Relaxed structures from a DFT study of one In atom on free-standing graphene with a single C vacancy

They can include metastable forms and reference structures, such as a clean host or a free molecule. Learned potentials proposed many of the starting structures, and made any amorphous part.

A slab (C71In, net moment 1 μB), relaxed in r2SCAN+rVV10:
72
Lattice="14.7285 0 0 -7.3642 12.7552 0 0 0 14" pbc="T T F"
C 2.534 1.464 5.749
C 4.91 0.019 5.774
C 7.355 0 5.824
C 2.458 0.063 5.77
C 0.167 1.248 5.802
C 4.946 1.434 5.766
C 7.382 1.42 5.823
C 1.282 2.099 5.773
C 6.166 2.139 5.791
C 3.735 2.157 5.752
C -1.18 3.438 5.835
C 1.248 3.52 5.781
C 8.611 3.545 5.844
C 3.714 3.568 5.768
C 6.162 3.558 5.802
C -2.421 4.191 5.845
C 0.013 4.204 5.796
C 2.47 4.245 5.776
C 9.84 4.246 5.846
C 4.934 4.272 5.793
C 7.385 4.265 5.827
C -2.449 5.635 5.822
C -0.007 5.636 5.794
C 2.452 5.659 5.798
C 4.92 5.685 5.826
C 7.374 5.686 5.845
C 9.824 5.673 5.836
C -3.683 6.379 5.827
C -1.234 6.355 5.804
C 1.214 6.355 5.8
C 3.677 6.372 5.827
C 8.596 6.401 5.846
C -3.71 7.819 5.821
C -1.251 7.783 5.802
C 1.203 7.775 5.823
C -2.479 8.511 5.803
C -0.026 8.49 5.813
C -4.946 8.565 5.844
C -2.488 9.933 5.791
C -0.031 9.911 5.822
C -4.978 10.016 5.833
C -1.255 10.631 5.797
C -3.719 10.666 5.792
C -3.693 12.077 5.778
C -1.239 12.051 5.795
C -6.201 12.277 5.8
C 9.831 1.402 5.918
C 13.588 1.96 5.883
C 8.611 2.124 5.859
C 11.076 2.093 5.932
C 11.068 3.514 5.865
C 6.144 6.398 5.861
C 3.661 7.783 5.872
C 6.129 7.814 5.921
C 8.576 7.83 5.865
C 2.426 8.484 5.871
C 4.883 8.493 5.936
C 7.349 8.548 5.933
C 2.415 9.899 5.921
C 1.195 10.617 5.869
C 8.49 10.791 5.881
C 1.206 12.035 5.87
C 2.431 12.74 5.933
C 12.297 1.355 6.025
C 4.858 9.897 6.049
C 7.32 9.974 6.024
C 3.632 10.602 6.03
C 3.635 12.016 6.048
C 6.067 10.615 6.206
C 4.861 12.705 6.207
C 5.999 11.968 6.541
In 0.07 0.034 8.251
